Relaxed surfaces of N5Ti3Sc3 (C2/m)

Miller indices refer to the conventional cell with roughly a = 5.3 Å, b = 9.2 Å, c = 10.2 Å, beta = 99.9°. A slab's termination, or an adsorbate's site, needn't be the most stable one. Unless it was free, the lattice is the bulk crystal's, which may come from another functional.

A (101) slab (50 N, 30 Sc and 30 Ti atoms), relaxed in r2SCAN:
110
Lattice="9.2555 0 0 0 12.3549 0 0 0 23.8301" pbc="T T F"
N 0 0.194 7.534
N 3.109 0.243 7.487
N 6.146 0.243 7.487
Sc 4.628 7.683 7.538
N 0 9.264 7.465
N 3.089 9.26 7.457
N 6.167 9.26 7.457
Sc 1.539 10.811 7.511
Sc 4.628 10.778 7.516
Sc 7.716 10.811 7.511
N 0 3.137 7.553
N 3.084 6.007 7.603
N 6.172 6.007 7.603
N 0 6.06 7.612
Sc 1.547 7.658 7.578
Sc 7.708 7.658 7.578
Ti 4.628 1.457 7.662
Ti 1.426 1.633 7.735
Ti 7.829 1.633 7.735
Ti 1.413 4.663 7.82
Ti 4.628 4.724 7.799
Ti 7.842 4.663 7.82
N 1.546 10.802 9.648
N 7.709 10.802 9.648
Sc 3.073 0.014 9.73
Sc 6.183 0.014 9.73
N 1.539 1.628 9.71
N 4.628 1.626 9.675
N 7.717 1.628 9.71
Ti 0 3.047 9.741
Ti 3.172 6.161 9.732
Ti 6.084 6.161 9.732
N 4.628 7.625 9.735
Sc 0 9.232 9.697
Sc 3.085 9.204 9.722
Sc 6.17 9.204 9.722
N 4.628 10.799 9.657
Ti 3.163 3.139 9.826
Ti 6.092 3.139 9.826
N 4.628 4.638 9.809
Ti 0 6.228 9.827
N 1.547 7.618 9.751
N 7.708 7.618 9.751
Sc 0 12.34 9.759
Ti 1.45 7.663 11.833
Ti 7.806 7.663 11.833
Sc 4.628 1.543 11.936
Sc 1.542 1.584 11.908
Sc 7.713 1.584 11.908
N 0 3.181 11.883
N 3.083 3.182 11.885
N 6.172 3.182 11.885
Ti 4.628 4.553 11.858
N 0 6.162 11.915
N 0 9.143 11.948
N 3.083 9.142 11.945
N 6.172 9.142 11.945
Sc 1.542 10.74 11.923
Sc 7.713 10.74 11.923
Sc 4.628 10.781 11.894
N 0 12.339 11.915
N 3.088 12.339 11.915
N 6.167 12.339 11.915
Ti 1.45 4.661 11.997
Ti 7.806 4.661 11.997
Ti 4.628 7.771 11.973
Ti 0 6.095 14.003
N 4.628 7.686 14.021
Ti 3.163 9.185 14.004
Ti 6.092 9.185 14.004
Sc 0 3.092 14.133
Sc 3.085 3.12 14.109
Sc 6.17 3.12 14.109
N 1.547 4.706 14.079
N 4.628 4.699 14.095
N 7.708 4.706 14.079
Ti 3.172 6.163 14.098
Ti 6.084 6.163 14.098
Ti 0 9.277 14.089
N 1.539 10.696 14.12
N 7.717 10.696 14.12
Sc 0 12.339 14.071
Sc 3.073 12.31 14.1
Sc 6.183 12.31 14.1
N 1.546 1.522 14.182
N 4.628 1.525 14.174
N 7.709 1.522 14.182
N 4.628 10.698 14.155
Ti 4.628 7.6 16.031
Ti 1.413 7.661 16.01
Ti 7.842 7.661 16.01
Ti 1.426 10.691 16.095
Ti 7.829 10.691 16.095
N 0 6.264 16.218
N 3.084 6.317 16.228
N 6.172 6.317 16.228
Ti 4.628 10.867 16.168
Sc 1.539 1.513 16.319
Sc 4.628 1.546 16.314
Sc 7.716 1.513 16.319
Sc 4.628 4.64 16.292
Sc 1.547 4.665 16.252
Sc 7.708 4.665 16.252
N 0 9.187 16.277
N 0 12.129 16.297
N 3.109 12.08 16.343
N 6.146 12.08 16.343
N 0 3.06 16.365
N 3.089 3.064 16.373
N 6.167 3.064 16.373

A (13-3) slab (50 N, 30 Sc and 30 Ti atoms), relaxed in r2SCAN:
110
Lattice="9.2557 0 0 -3.0871 12.3565 0 0 0 23.8306" pbc="T T F"
Sc 0 3.076 7.537
N 1.537 4.644 7.458
N 4.626 4.639 7.465
N 7.717 4.639 7.458
Sc 6.172 6.147 7.507
Sc 0.004 6.199 7.52
Sc 3.077 6.189 7.512
N 1.54 7.926 7.537
N -1.568 7.976 7.487
N 4.65 7.98 7.485
N 1.543 1.387 7.602
N 4.627 1.438 7.615
N 7.712 1.386 7.604
Sc 3.078 3.036 7.579
Sc 6.175 3.023 7.583
N 1.541 10.87 7.557
Ti 6.169 9.189 7.658
Ti 0.115 9.368 7.738
Ti 2.967 9.367 7.734
Ti 3.214 0.041 7.824
Ti 6.041 0.039 7.823
Ti 0.001 0.108 7.799
N 3.087 6.181 9.649
N 6.17 6.178 9.649
Ti 1.455 1.542 9.734
Ti 7.8 1.54 9.735
N -0.001 3.006 9.738
Sc 1.541 4.579 9.724
Sc 4.626 4.615 9.697
Sc 7.712 4.583 9.722
N -0.004 6.182 9.658
Sc -1.536 7.748 9.73
Sc 4.617 7.747 9.73
N 0.003 9.362 9.713
N 3.081 9.363 9.71
N 6.17 9.36 9.672
Ti 1.542 10.78 9.743
N 0.001 0.016 9.809
Ti 4.625 1.607 9.828
N 3.08 2.998 9.752
N 6.174 2.997 9.753
Sc 1.544 7.719 9.759
Ti -1.621 10.873 9.825
Ti 4.704 10.874 9.826
Ti 3.175 3.042 11.834
Ti 6.076 3.04 11.833
N 4.628 1.541 11.915
N 1.544 4.523 11.945
N 7.71 4.522 11.946
Sc 3.087 6.12 11.923
Sc 6.168 6.122 11.914
Sc -0.002 6.16 11.904
N -1.544 7.719 11.915
N 1.54 7.715 11.926
N 4.628 7.723 11.904
Sc 0.001 9.316 11.917
Sc 3.081 9.318 11.908
Sc 6.171 9.278 11.926
N -1.541 10.917 11.885
N 1.541 10.916 11.881
N 4.625 10.915 11.886
Ti 6.169 12.284 11.859
Ti 3.179 0.042 11.997
Ti 6.08 0.039 11.997
Ti -0.001 3.154 11.972
N 4.628 4.522 11.95
Ti 4.631 1.475 14.002
N -0.002 3.065 14.022
Ti 1.464 4.565 14.005
Ti 7.789 4.565 14.006
N 0.001 0.076 14.093
N 3.082 0.085 14.078
N 6.176 0.084 14.079
Ti 1.456 1.542 14.096
Ti 7.801 1.54 14.097
Ti 4.627 4.658 14.088
N 3.088 6.076 14.121
N 6.166 6.076 14.118
Sc -1.551 7.69 14.1
Sc 1.552 7.691 14.101
Sc 4.624 7.719 14.072
Sc 1.542 10.823 14.134
Sc -1.544 10.855 14.108
Sc 4.627 10.86 14.107
N -0.002 6.078 14.159
N -0.001 9.261 14.182
N 3.081 9.257 14.182
N 6.173 9.256 14.173
Ti -0.001 2.974 16.032
Ti 3.215 3.043 16.007
Ti 6.042 3.041 16.007
Ti 3.201 6.071 16.096
Ti 6.054 6.07 16.093
Sc 3.08 0.058 16.248
N 4.628 1.644 16.216
N 1.544 1.695 16.226
N 7.713 1.695 16.228
Ti -0.001 6.249 16.172
Sc 0 0.005 16.294
Sc 6.178 0.046 16.251
N 4.627 4.569 16.274
N -1.52 7.462 16.344
N 1.519 7.458 16.346
N 4.628 7.512 16.294
Sc 3.092 9.249 16.318
Sc 6.164 9.239 16.31
Sc -0.003 9.291 16.324
N -1.548 10.799 16.372
N 1.542 10.799 16.365
N 4.631 10.794 16.373
